Relaxed structures: P63mc InN(11-20) on Pm-3m BaSnO3(110)

2 cells of InN(11-20) on 3 of BaSnO3(110), with [0001] along [1-10]; the film is strained by +1.9% and +0.9% in the plane and −1.0% along its normal. The learned potential PET-MAD placed the film on the substrate, for up to three pairs of terminations. DFT then relaxed up to 6 Å on each side of the interface, with the rest of the substrate held and the rest of the film rigid, and the same atoms of each slab alone.

The interface (21 Ba, 52 In, 52 N, 63 O and 21 Sn atoms), relaxed in r2SCAN+rVV10:
209
Lattice="0 5.8312 0 -12.3698 0 0 0 0 56" pbc="T T F"
O -10.307 4.471 6.841
O -6.184 4.471 6.841
O -2.061 4.471 6.841
Ba -8.245 5.684 7.849
Ba -4.122 5.684 7.849
Ba 0.001 5.684 7.849
O -8.245 2.621 7.993
O -4.122 2.621 7.993
O 0.001 2.621 7.993
Sn -10.307 2.974 8.09
Sn -6.183 2.974 8.09
Sn -2.06 2.974 8.09
O -10.308 1.304 9.288
O -6.185 1.304 9.288
O -2.061 1.304 9.288
O -10.312 4.23 9.661
O -6.188 4.23 9.661
O -2.065 4.23 9.661
O -8.247 0.017 10.92
O -4.124 0.017 10.92
O -0.001 0.017 10.92
Sn -10.309 5.826 10.924
Sn -6.185 5.826 10.924
Sn -2.062 5.826 10.924
Ba -8.249 2.889 10.97
Ba -4.126 2.889 10.97
Ba -0.003 2.889 10.97
O -10.308 1.458 12.393
O -6.185 1.458 12.393
O -2.062 1.458 12.393
O -10.308 4.373 12.393
O -6.185 4.373 12.393
O -2.062 4.373 12.393
Ba -8.246 0 13.851
Ba -4.123 0 13.851
Ba 0 0 13.851
Sn -10.308 2.916 13.851
O -8.246 2.916 13.851
Sn -6.185 2.916 13.851
O -4.123 2.916 13.851
Sn -2.062 2.916 13.851
O 0 2.916 13.851
O -10.308 1.458 15.308
O -6.185 1.458 15.308
O -2.062 1.458 15.308
O -10.308 4.373 15.308
O -6.185 4.373 15.308
O -2.062 4.373 15.308
Sn -10.308 0 16.766
O -8.246 0 16.766
Sn -6.185 0 16.766
O -4.123 0 16.766
Sn -2.062 0 16.766
O 0 0 16.766
Ba -8.246 2.916 16.766
Ba -4.123 2.916 16.766
Ba 0 2.916 16.766
O -10.308 1.458 18.224
O -6.185 1.458 18.224
O -2.062 1.458 18.224
O -10.308 4.373 18.224
O -6.185 4.373 18.224
O -2.062 4.373 18.224
Ba -8.246 0 19.682
Ba -4.123 0 19.682
Ba 0 0 19.682
Sn -10.308 2.916 19.682
O -8.246 2.916 19.682
Sn -6.185 2.916 19.682
O -4.123 2.916 19.682
Sn -2.062 2.916 19.682
O 0 2.916 19.682
O -10.308 1.458 21.14
O -6.185 1.458 21.14
O -2.062 1.458 21.14
O -10.308 4.373 21.14
O -6.185 4.373 21.14
O -2.062 4.373 21.14
O -0.006 0.086 22.55
Sn -6.183 0.028 22.564
Ba -8.314 2.92 22.553
Ba -4.071 2.923 22.552
Ba -0.002 2.869 22.569
O -8.275 5.816 22.635
O -4.09 5.816 22.612
Sn -2.038 5.811 22.632
Sn -10.338 5.798 22.656
O -6.169 1.599 23.84
O -10.537 4.17 23.909
O -1.878 4.253 23.992
O -2.053 1.386 24.246
O -6.153 4.588 24.163
O -10.333 1.371 24.278
O -8.191 3.087 25.238
Sn -6.178 2.96 25.345
O -4.16 3.03 25.256
Ba -8.138 0.123 25.483
Ba -4.165 0.105 25.471
Sn -10.181 2.958 25.645
Sn -2.146 2.957 25.628
Ba -0.052 5.647 25.581
O -0.108 2.551 26.166
O -10.101 4.812 26.395
O -6.329 1.531 26.634
O -2.28 4.606 26.735
N -9.951 2.353 27.851
N -3.373 2.028 27.997
N -5.54 4.947 28.01
In -11.947 1.697 28.274
In -3.582 4.143 28.332
In -5.375 1.254 28.412
In -10.162 4.496 28.419
N -12.047 5.434 28.363
In -8.769 1.533 29.663
In -6.693 4.351 29.729
N -6.708 2.168 29.84
N -8.722 5.176 29.827
In -2.542 1.455 29.896
N -0.587 2.377 30
In -0.641 4.542 29.985
N -2.681 5.136 30.008
N -9.768 2.25 31.509
In -11.83 1.54 31.65
N -3.691 2.204 31.614
In -9.796 4.448 31.616
N -5.762 5.112 31.585
In -5.735 1.463 31.651
In -3.726 4.387 31.698
N -11.83 5.196 31.7
In -8.803 1.514 33.374
In -2.618 1.514 33.374
N -6.756 2.241 33.374
N -0.571 2.241 33.374
In -6.751 4.429 33.374
In -0.567 4.429 33.374
N -8.795 5.157 33.374
N -2.61 5.157 33.374
In -11.895 1.514 35.126
In -5.71 1.514 35.126
N -9.848 2.241 35.126
N -3.663 2.241 35.126
In -9.844 4.429 35.126
In -3.659 4.429 35.126
N -11.888 5.157 35.126
N -5.703 5.157 35.126
In -8.803 1.514 36.878
In -2.618 1.514 36.878
N -6.756 2.241 36.877
N -0.571 2.241 36.877
In -6.751 4.429 36.878
In -0.567 4.429 36.878
N -8.795 5.157 36.878
N -2.61 5.157 36.878
In -11.895 1.514 38.629
In -5.71 1.514 38.629
N -9.848 2.241 38.629
N -3.663 2.241 38.629
In -9.844 4.429 38.63
In -3.659 4.429 38.63
N -11.888 5.157 38.63
N -5.703 5.157 38.63
In -8.803 1.514 40.381
In -2.618 1.514 40.381
N -6.756 2.241 40.381
N -0.571 2.241 40.381
In -6.751 4.429 40.382
In -0.567 4.429 40.382
N -8.795 5.157 40.382
N -2.61 5.157 40.382
In -11.895 1.514 42.133
In -5.71 1.514 42.133
N -9.848 2.241 42.133
N -3.663 2.241 42.133
In -9.844 4.429 42.134
In -3.659 4.429 42.134
N -11.888 5.157 42.134
N -5.703 5.157 42.134
In -8.803 1.514 43.885
In -2.618 1.514 43.885
N -6.756 2.241 43.885
N -0.571 2.241 43.885
In -6.751 4.429 43.885
In -0.567 4.429 43.885
N -8.795 5.157 43.886
N -2.61 5.157 43.886
In -11.884 1.502 45.603
In -5.699 1.502 45.603
N -9.839 2.231 45.645
N -3.654 2.231 45.645
In -9.854 4.417 45.603
In -3.669 4.417 45.603
N -11.899 5.146 45.645
N -5.714 5.146 45.645
In -8.773 1.506 47.428
In -2.588 1.506 47.428
N -6.75 2.24 47.387
N -0.565 2.24 47.387
In -6.782 4.42 47.427
In -0.597 4.42 47.427
N -8.805 5.156 47.386
N -2.62 5.156 47.386
In -11.683 1.367 48.89
In -5.498 1.367 48.89
In -10.057 4.285 48.891
In -3.873 4.285 48.891
N -9.822 2.256 49.136
N -3.637 2.256 49.136
N -11.92 5.169 49.137
N -5.735 5.169 49.137

The strained slab of P63mc InN(11-20) alone (52 In and 52 N atoms), relaxed in r2SCAN+rVV10:
104
Lattice="0 5.8312 0 -12.3698 0 0 0 0 34.56" pbc="T T F"
N -9.844 2.23 6.772
N -3.659 2.23 6.772
N -11.935 5.145 6.773
N -5.75 5.145 6.772
In -11.716 1.353 6.998
In -5.531 1.353 6.998
In -10.063 4.269 6.999
In -3.878 4.268 6.999
In -8.797 1.49 8.483
In -2.612 1.49 8.483
N -6.773 2.227 8.523
N -0.588 2.227 8.523
In -6.796 4.406 8.483
In -0.611 4.406 8.484
N -8.82 5.143 8.524
N -2.635 5.142 8.524
In -11.905 1.488 10.296
In -5.72 1.488 10.296
N -9.858 2.217 10.273
N -3.673 2.217 10.273
In -9.873 4.404 10.297
In -3.688 4.404 10.297
N -11.92 5.133 10.273
N -5.735 5.133 10.273
In -8.823 1.498 12.025
In -2.638 1.498 12.025
N -6.776 2.226 12.025
N -0.591 2.226 12.025
In -6.772 4.413 12.025
In -0.587 4.413 12.025
N -8.815 5.142 12.025
N -2.63 5.142 12.025
In -11.915 1.498 13.777
In -5.73 1.498 13.777
N -9.868 2.226 13.777
N -3.684 2.226 13.777
In -9.864 4.413 13.777
In -3.679 4.413 13.777
N -11.908 5.142 13.777
N -5.723 5.142 13.777
In -8.823 1.498 15.529
In -2.638 1.498 15.529
N -6.776 2.226 15.529
N -0.591 2.226 15.529
In -6.772 4.413 15.529
In -0.587 4.413 15.529
N -8.815 5.142 15.529
N -2.63 5.142 15.529
In -11.915 1.498 17.28
In -5.73 1.498 17.28
N -9.868 2.226 17.28
N -3.684 2.226 17.28
In -9.864 4.413 17.281
In -3.679 4.413 17.281
N -11.908 5.142 17.281
N -5.723 5.142 17.281
In -8.823 1.498 19.032
In -2.638 1.498 19.032
N -6.776 2.226 19.032
N -0.591 2.226 19.032
In -6.772 4.413 19.033
In -0.587 4.413 19.033
N -8.815 5.142 19.033
N -2.63 5.142 19.033
In -11.915 1.498 20.784
In -5.73 1.498 20.784
N -9.868 2.226 20.784
N -3.684 2.226 20.784
In -9.864 4.413 20.785
In -3.679 4.413 20.785
N -11.908 5.142 20.785
N -5.723 5.142 20.785
In -8.823 1.498 22.536
In -2.638 1.498 22.536
N -6.776 2.226 22.536
N -0.591 2.226 22.536
In -6.772 4.413 22.537
In -0.587 4.413 22.537
N -8.815 5.142 22.537
N -2.63 5.142 22.537
In -11.904 1.486 24.254
In -5.719 1.486 24.254
N -9.859 2.215 24.296
N -3.674 2.215 24.296
In -9.874 4.402 24.254
In -3.689 4.402 24.254
N -11.919 5.13 24.296
N -5.734 5.13 24.296
N -6.77 2.224 26.038
N -0.585 2.224 26.038
N -8.825 5.14 26.037
N -2.64 5.14 26.037
In -8.793 1.49 26.079
In -2.608 1.49 26.079
In -6.802 4.405 26.078
In -0.617 4.405 26.078
In -11.703 1.351 27.541
In -5.518 1.351 27.541
In -10.078 4.269 27.542
In -3.893 4.269 27.542
N -9.842 2.24 27.787
N -3.657 2.24 27.787
N -11.94 5.154 27.788
N -5.755 5.154 27.788
